Relaxed structures: Pnma CaSnO3(010) on Pnma Ca2GeO4(010)

2 cells of CaSnO3(010) on 1 of Ca2GeO4(010), with [001] along [001]; the film is strained by −0.1% and −5.0% in the plane and +2.3% along its normal. The learned potential PET-MAD placed the film on the substrate, for up to three pairs of terminations. DFT then relaxed up to 6 Å on each side of the interface, with the rest of the substrate held and the rest of the film rigid, and the same atoms of each slab alone.

The interface (44 Ca, 12 Ge, 108 O and 20 Sn atoms), relaxed in r2SCAN+rVV10:
184
Lattice="5.2371 0 0 0 11.3542 0 0 0 53.76" pbc="T T F"
Ca 4.988 0.56 7.132
O 3.812 9.83 7.086
O 4.711 2.891 7.543
O 4.401 6.026 8.292
O 1.135 10.409 8.386
Ge 5.043 4.382 8.503
Ca 5.108 8.162 8.508
Ge 2.886 10.291 8.493
O 1.52 4.49 8.665
O 3.558 0.561 8.766
Ca 2.704 2.634 8.902
O 3.619 9.378 9.834
O 4.139 3.944 10.018
Ca 2.712 5.812 9.99
Ca 5.197 11.231 10.291
O 1.396 1.783 10.545
O 1.077 7.643 10.459
O 1.18 5.205 11.83
O 3.982 1.031 11.893
Ge 2.241 1.061 11.915
Ca 5.233 3.231 11.893
Ge 0.38 6.785 11.853
O 3.871 6.766 11.865
Ca 2.645 8.812 11.927
O 1.508 10.787 11.926
O 1.487 1.864 13.286
O 1.132 7.541 13.286
Ca 0 0 13.578
Ca 2.619 5.677 13.578
O 4.105 3.813 13.87
O 3.75 9.49 13.87
O 3.729 0.528 15.27
Ca 2.577 2.505 15.27
O 1.386 4.622 15.27
Ge 4.877 4.583 15.27
O 4.126 6.205 15.27
Ca 0.042 8.182 15.27
O 1.232 10.299 15.27
Ge 2.979 10.26 15.27
O 4.105 3.813 16.67
O 3.75 9.49 16.67
Ca 0 0 16.963
Ca 2.619 5.677 16.963
O 1.487 1.864 17.255
O 1.132 7.541 17.255
Ge 2.258 1.094 18.655
O 4.005 1.055 18.655
Ca 5.195 3.172 18.655
O 1.111 5.149 18.655
O 3.851 6.732 18.655
Ge 0.36 6.771 18.655
Ca 2.66 8.849 18.655
O 1.508 10.826 18.655
O 1.487 1.864 20.055
O 1.132 7.541 20.055
Ca 0 0 20.347
Ca 2.619 5.677 20.347
O 4.105 3.813 20.64
O 3.75 9.49 20.64
Ca 2.57 2.475 22.047
Ge 4.856 4.6 22.033
O 4.12 6.229 22.014
Ca 0.038 8.204 21.994
O 1.242 10.283 22.034
Ge 2.985 10.265 22.037
O 3.753 0.51 22.055
O 1.362 4.647 22.051
O 4.027 3.872 23.423
O 3.739 9.446 23.42
Ca 2.604 5.795 23.667
Ca 0.026 11.235 23.838
O 1.419 1.782 23.948
O 1.123 7.624 24.009
O 4.007 1.103 25.229
Ca 5.152 3.038 25.242
O 0.934 5.145 25.301
Ge 2.295 1.106 25.355
O 3.854 6.727 25.436
Ge 0.351 6.822 25.373
Ca 2.742 8.944 25.426
O 1.558 10.889 25.559
O 1.831 2.445 26.498
O 1.358 7.508 26.69
Ca 2.488 4.997 26.838
O 3.998 3.562 27.839
O 3.744 9.128 27.762
O 3.191 0.469 28.193
O 3.305 6.24 28.43
Sn 2.342 2.235 28.459
Sn 2.244 7.978 28.531
Sn 4.785 10.755 28.541
Sn 4.906 5.121 28.781
O 1.381 4.024 28.867
O 0.682 1.06 28.979
O 1.09 9.553 29.032
O 0.756 6.706 29.252
O 2.806 2.084 30.518
Ca 2.128 11.112 30.465
Ca 5.054 2.483 30.558
Ca 2.23 5.489 30.632
O 2.811 7.828 30.58
Ca 5.028 8.284 30.637
O 4.338 10.557 30.573
O 4.374 4.728 30.658
O 0.685 1.119 32.135
O 1.329 3.962 32.138
O 1.308 9.666 32.144
O 0.664 6.801 32.187
Sn 2.315 2.246 32.574
Sn 4.935 5.057 32.622
Sn 2.3 7.945 32.588
Sn 4.908 10.764 32.583
O 3.302 0.542 33.043
O 3.283 6.191 32.99
O 3.936 3.352 33.069
O 3.938 9.04 33.051
Ca 4.82 1.898 34.599
O 1.789 2.444 34.599
Ca 2.411 4.736 34.6
O 0.204 5.281 34.6
Ca 4.82 7.575 34.599
O 1.789 8.121 34.599
Ca 2.411 10.413 34.6
O 0.204 10.959 34.6
O 3.292 0.516 36.175
O 3.938 3.355 36.175
O 3.292 6.193 36.175
O 3.938 9.032 36.175
Sn 2.306 2.239 36.616
Sn 4.925 5.077 36.616
Sn 2.306 7.916 36.616
Sn 4.925 10.754 36.616
O 0.672 1.124 37.055
O 1.32 3.962 37.058
O 0.672 6.801 37.055
O 1.32 9.639 37.058
O 2.823 2.035 38.631
Ca 5.027 2.581 38.632
O 4.407 4.873 38.632
Ca 2.204 5.42 38.632
O 2.823 7.712 38.631
Ca 5.027 8.258 38.632
O 4.407 10.55 38.632
Ca 2.204 11.097 38.632
O 0.674 1.123 40.205
O 1.322 3.963 40.206
O 0.674 6.8 40.205
O 1.322 9.64 40.206
Sn 2.306 2.24 40.648
Sn 4.925 5.078 40.648
Sn 2.306 7.917 40.648
Sn 4.925 10.755 40.648
O 3.293 0.518 41.091
O 3.939 3.355 41.087
O 3.293 6.195 41.091
O 3.939 9.032 41.087
Ca 4.822 1.883 42.651
O 1.789 2.447 42.654
Ca 2.408 4.722 42.651
O 0.204 5.285 42.655
Ca 4.822 7.56 42.651
O 1.789 8.124 42.654
Ca 2.408 10.399 42.651
O 0.204 10.962 42.655
O 3.249 0.482 44.247
O 3.981 3.32 44.246
O 3.249 6.159 44.247
O 3.981 8.997 44.246
Sn 2.293 2.25 44.667
Sn 4.937 5.088 44.667
Sn 2.293 7.927 44.667
Sn 4.937 10.765 44.667
O 0.622 1.175 45.061
O 1.371 4.014 45.062
O 0.622 6.852 45.061
O 1.371 9.691 45.062
Ca 4.873 2.63 46.526
Ca 2.36 5.469 46.526
Ca 4.873 8.307 46.526
Ca 2.36 11.146 46.526
O 2.708 2.046 46.669
O 4.522 4.884 46.669
O 2.708 7.723 46.669
O 4.522 10.561 46.669

The strained slab of Pnma CaSnO3(010) alone (20 Ca, 60 O and 20 Sn atoms), relaxed in r2SCAN+rVV10:
100
Lattice="5.2371 0 0 0 11.3542 0 0 0 32" pbc="T T F"
O 3.227 0.496 6.736
O 4.004 3.335 6.736
O 3.227 6.173 6.736
O 4.004 9.012 6.736
Sn 2.407 2.269 7.22
Sn 4.824 5.108 7.22
Sn 2.407 7.947 7.22
Sn 4.824 10.785 7.22
O 0.755 1.06 7.585
O 1.239 3.898 7.586
O 0.755 6.737 7.585
O 1.239 9.576 7.586
Ca 5.071 2.584 9.132
Ca 2.16 5.423 9.132
Ca 5.071 8.261 9.132
Ca 2.16 11.1 9.132
O 2.853 2.034 9.203
O 4.378 4.873 9.203
O 2.853 7.711 9.203
O 4.378 10.55 9.203
O 0.681 1.115 10.728
O 1.313 3.954 10.728
O 0.681 6.793 10.728
O 1.313 9.631 10.727
Sn 2.309 2.238 11.202
Sn 4.922 5.076 11.202
Sn 2.309 7.915 11.202
Sn 4.922 10.753 11.202
O 3.299 0.524 11.658
O 3.932 3.362 11.657
O 3.299 6.201 11.658
O 3.932 9.04 11.658
Ca 4.82 1.895 13.206
O 1.789 2.442 13.206
Ca 2.411 4.733 13.207
O 0.204 5.279 13.207
Ca 4.82 7.572 13.206
O 1.789 8.119 13.206
Ca 2.411 10.41 13.207
O 0.204 10.956 13.207
O 3.291 0.514 14.782
O 3.938 3.353 14.782
O 3.291 6.191 14.782
O 3.938 9.03 14.782
Sn 2.305 2.236 15.223
Sn 4.925 5.074 15.223
Sn 2.305 7.913 15.223
Sn 4.925 10.752 15.223
O 0.672 1.121 15.662
O 1.32 3.959 15.665
O 0.672 6.799 15.662
O 1.32 9.636 15.665
O 2.822 2.032 17.238
Ca 5.026 2.578 17.239
O 4.407 4.87 17.239
Ca 2.203 5.417 17.239
O 2.822 7.709 17.238
Ca 5.026 8.255 17.239
O 4.407 10.547 17.239
Ca 2.203 11.094 17.239
O 0.674 1.12 18.812
O 1.321 3.961 18.813
O 0.674 6.797 18.812
O 1.321 9.638 18.813
Sn 2.305 2.237 19.255
Sn 4.925 5.075 19.255
Sn 2.305 7.914 19.255
Sn 4.925 10.752 19.255
O 3.292 0.515 19.698
O 3.939 3.352 19.695
O 3.292 6.192 19.698
O 3.939 9.029 19.695
Ca 4.822 1.88 21.258
O 1.789 2.444 21.261
Ca 2.408 4.719 21.258
O 0.204 5.282 21.263
Ca 4.822 7.557 21.258
O 1.789 8.121 21.261
Ca 2.408 10.396 21.258
O 0.204 10.959 21.263
O 3.249 0.479 22.854
O 3.981 3.317 22.853
O 3.249 6.156 22.854
O 3.981 8.995 22.853
Sn 2.293 2.248 23.274
Sn 4.937 5.085 23.274
Sn 2.293 7.925 23.274
Sn 4.937 10.762 23.274
O 0.622 1.172 23.668
O 1.371 4.011 23.669
O 0.622 6.849 23.668
O 1.371 9.688 23.669
Ca 4.873 2.628 25.134
Ca 2.36 5.466 25.133
Ca 4.873 8.305 25.134
Ca 2.36 11.143 25.133
O 2.708 2.043 25.276
O 4.521 4.881 25.276
O 2.708 7.72 25.276
O 4.521 10.558 25.276

The interface (44 Ca, 12 Ge, 108 O and 20 Sn atoms), relaxed in r2SCAN+rVV10:
184
Lattice="5.2371 0 0 0 11.3542 0 0 0 53.76" pbc="T T F"
O 3.812 9.83 6.941
Ca 4.988 0.56 6.987
O 4.711 2.891 7.398
O 4.401 6.026 8.147
O 1.135 10.409 8.241
Ge 2.886 10.291 8.348
Ge 5.043 4.382 8.358
Ca 5.108 8.162 8.363
O 1.52 4.49 8.52
O 3.558 0.561 8.621
Ca 2.704 2.634 8.757
O 3.619 9.378 9.689
Ca 2.712 5.812 9.845
O 4.139 3.944 9.873
Ca 5.197 11.231 10.146
O 1.077 7.643 10.314
O 1.396 1.783 10.399
O 3.982 1.031 11.748
Ca 5.233 3.231 11.748
O 1.18 5.205 11.685
Ge 0.38 6.785 11.708
O 3.871 6.766 11.72
Ge 2.241 1.061 11.77
Ca 2.645 8.812 11.782
O 1.508 10.787 11.781
O 1.487 1.864 13.141
O 1.132 7.541 13.141
Ca 0 0 13.433
Ca 2.619 5.677 13.433
O 4.105 3.813 13.725
O 3.75 9.49 13.725
O 3.729 0.528 15.125
Ca 2.577 2.505 15.125
O 1.386 4.622 15.125
Ge 4.877 4.583 15.125
O 4.126 6.205 15.125
Ca 0.042 8.182 15.125
O 1.232 10.299 15.125
Ge 2.979 10.26 15.125
O 4.105 3.813 16.525
O 3.75 9.49 16.525
Ca 0 0 16.818
Ca 2.619 5.677 16.818
O 1.487 1.864 17.11
O 1.132 7.541 17.11
Ge 2.258 1.094 18.51
O 4.005 1.055 18.51
Ca 5.195 3.172 18.51
O 1.111 5.149 18.51
O 3.851 6.732 18.51
Ge 0.36 6.771 18.51
Ca 2.66 8.849 18.51
O 1.508 10.826 18.51
O 1.487 1.864 19.91
O 1.132 7.541 19.91
Ca 0 0 20.202
Ca 2.619 5.677 20.202
O 4.105 3.813 20.494
O 3.75 9.49 20.494
Ca 0.025 8.2 21.816
O 3.809 0.521 21.945
Ca 2.581 2.449 21.925
O 1.383 4.581 21.883
Ge 4.879 4.591 21.863
O 4.129 6.207 21.871
Ge 3.01 10.29 21.904
O 1.265 10.317 21.969
O 4.095 3.825 23.252
O 3.786 9.486 23.283
Ca 2.612 5.623 23.554
O 1.122 7.474 23.676
Ca 0.009 11.327 23.827
O 1.524 1.717 23.893
Ca 2.518 8.813 25.012
Ca 0.018 3.207 25.12
Ge 0.303 6.761 25.082
O 1.111 5.194 25.249
O 3.795 6.766 25.176
Ge 2.32 1.179 25.424
O 4.061 1.254 25.37
O 1.762 10.866 25.678
O 1.001 7.688 26.38
O 1.497 2.29 26.52
Ca 2.58 5.999 27.078
Ca 0.103 0.902 28.018
O 4.334 4.695 27.997
Ca 2.54 3.345 28.247
O 2.968 7.724 28.304
Ca 2.64 10.02 28.293
O 4.909 10.004 28.337
O 3.166 1.197 28.385
Ca 5.171 7.426 28.368
O 1.527 5.505 29.299
O 0.887 2.548 29.633
Sn 5.144 4.372 29.968
O 1.587 11.06 29.968
O 0.857 8.199 30.156
Sn 2.581 1.406 30.326
Sn 2.547 7.181 30.262
Sn 5.178 10.003 30.378
O 3.506 3.225 30.529
O 4.166 6.029 30.623
O 3.542 8.875 30.811
O 4.185 0.32 30.912
O 0.447 4.153 32.13
Ca 2.709 4.619 32.246
O 2.023 1.341 32.291
Ca 5.081 1.901 32.266
O 2.067 6.84 32.263
Ca 5.099 7.475 32.262
O 0.514 9.761 32.343
Ca 2.678 10.349 32.336
O 4.219 0.357 33.839
O 3.573 3.196 33.84
O 4.219 6.034 33.839
O 3.573 8.873 33.84
Sn 2.587 1.473 34.28
Sn 5.206 4.312 34.28
Sn 2.587 7.15 34.28
Sn 5.206 9.989 34.28
O 0.953 2.588 34.719
O 1.601 5.427 34.722
O 0.953 8.265 34.719
O 1.601 11.104 34.722
Ca 0.071 1.131 36.296
O 3.104 1.677 36.296
Ca 2.485 3.969 36.296
O 4.689 4.516 36.296
Ca 0.071 6.808 36.296
O 3.104 7.354 36.296
Ca 2.485 9.646 36.296
O 4.689 10.193 36.296
O 0.955 2.589 37.869
O 1.603 5.426 37.87
O 0.955 8.266 37.869
O 1.603 11.103 37.87
Sn 2.587 1.472 38.312
Sn 5.206 4.311 38.312
Sn 2.587 7.149 38.312
Sn 5.206 9.988 38.312
O 4.221 0.357 38.752
O 3.574 3.194 38.755
O 4.221 6.034 38.752
O 3.574 8.871 38.755
O 2.07 1.268 40.328
Ca 5.101 1.815 40.328
O 0.485 4.108 40.329
Ca 2.692 4.653 40.328
O 2.07 6.945 40.328
Ca 5.101 7.492 40.328
O 0.485 9.785 40.329
Ca 2.692 10.33 40.328
O 4.219 0.357 41.904
O 3.573 3.196 41.904
O 4.219 6.034 41.904
O 3.573 8.873 41.904
Sn 2.589 1.473 42.341
Sn 5.204 4.312 42.341
Sn 2.589 7.151 42.341
Sn 5.204 9.989 42.341
O 0.957 2.591 42.802
O 1.599 5.429 42.804
O 0.957 8.268 42.802
O 1.599 11.107 42.804
O 3.128 1.676 44.341
O 4.665 4.513 44.342
O 3.128 7.353 44.341
O 4.665 10.191 44.342
Ca 0.107 1.127 44.405
Ca 2.448 3.966 44.405
Ca 0.107 6.804 44.405
Ca 2.448 9.643 44.405
O 1.028 2.644 45.952
O 1.53 5.482 45.953
O 1.028 8.321 45.952
O 1.53 11.159 45.953
Sn 2.685 1.442 46.329
Sn 5.109 4.28 46.331
Sn 2.685 7.119 46.329
Sn 5.109 9.957 46.331
O 4.294 0.384 46.814
O 3.499 3.222 46.816
O 4.294 6.061 46.814
O 3.499 8.899 46.816

The strained slab of Pnma CaSnO3(010) alone (20 Ca, 60 O and 20 Sn atoms), relaxed in r2SCAN+rVV10:
100
Lattice="5.2371 0 0 0 11.3542 0 0 0 32" pbc="T T F"
O 2.996 1.683 6.726
O 4.785 4.523 6.727
O 2.995 7.361 6.727
O 4.787 10.199 6.726
Ca 5.146 1.084 6.876
Ca 2.636 3.922 6.876
Ca 5.145 6.762 6.876
Ca 2.636 9.6 6.876
O 0.902 2.549 8.325
O 1.644 5.386 8.326
O 0.9 8.224 8.327
O 1.644 11.063 8.326
Sn 2.57 1.469 8.723
Sn 5.212 4.308 8.723
Sn 2.569 7.147 8.723
Sn 5.212 9.985 8.723
O 4.254 0.398 9.148
O 3.529 3.235 9.149
O 4.253 6.074 9.149
O 3.528 8.913 9.149
O 2.064 1.271 10.737
Ca 5.096 1.84 10.741
O 0.48 4.11 10.737
Ca 2.685 4.678 10.74
O 2.064 6.948 10.737
Ca 5.096 7.517 10.74
O 0.48 9.788 10.737
Ca 2.685 10.355 10.74
O 4.213 0.365 12.302
O 3.567 3.204 12.302
O 4.213 6.042 12.302
O 3.567 8.881 12.302
Sn 2.581 1.481 12.743
Sn 5.2 4.32 12.743
Sn 2.581 7.159 12.743
Sn 5.2 9.998 12.743
O 0.947 2.596 13.182
O 1.595 5.436 13.185
O 0.947 8.273 13.182
O 1.595 11.113 13.185
Ca 0.065 1.139 14.758
O 3.098 1.685 14.758
Ca 2.479 3.978 14.759
O 4.682 4.524 14.759
Ca 0.065 6.817 14.758
O 3.098 7.363 14.758
Ca 2.479 9.655 14.759
O 4.682 10.201 14.759
O 0.949 2.597 16.332
O 1.597 5.434 16.333
O 0.949 8.274 16.332
O 1.597 11.111 16.333
Sn 2.581 1.48 16.775
Sn 5.2 4.319 16.775
Sn 2.581 7.158 16.775
Sn 5.2 9.997 16.775
O 4.215 0.365 17.215
O 3.568 3.203 17.218
O 4.215 6.043 17.215
O 3.568 8.88 17.218
O 2.064 1.276 18.791
Ca 5.095 1.823 18.791
O 0.479 4.116 18.791
Ca 2.686 4.662 18.791
O 2.064 6.953 18.791
Ca 5.095 7.5 18.791
O 0.479 9.793 18.791
Ca 2.686 10.339 18.791
O 4.213 0.365 20.366
O 3.567 3.204 20.367
O 4.213 6.042 20.366
O 3.567 8.881 20.367
Sn 2.583 1.482 20.804
Sn 5.198 4.321 20.804
Sn 2.583 7.159 20.804
Sn 5.198 9.998 20.804
O 0.951 2.599 21.265
O 1.593 5.438 21.267
O 0.951 8.276 21.265
O 1.593 11.115 21.267
O 3.122 1.685 22.804
O 4.659 4.522 22.805
O 3.122 7.362 22.804
O 4.659 10.199 22.805
Ca 0.101 1.135 22.868
Ca 2.442 3.974 22.868
Ca 0.101 6.812 22.868
Ca 2.442 9.651 22.868
O 1.022 2.652 24.415
O 1.524 5.49 24.415
O 1.022 8.329 24.415
O 1.524 11.167 24.415
Sn 2.679 1.45 24.792
Sn 5.103 4.288 24.794
Sn 2.679 7.128 24.792
Sn 5.103 9.966 24.794
O 4.288 0.392 25.277
O 3.493 3.231 25.279
O 4.288 6.069 25.277
O 3.493 8.908 25.279
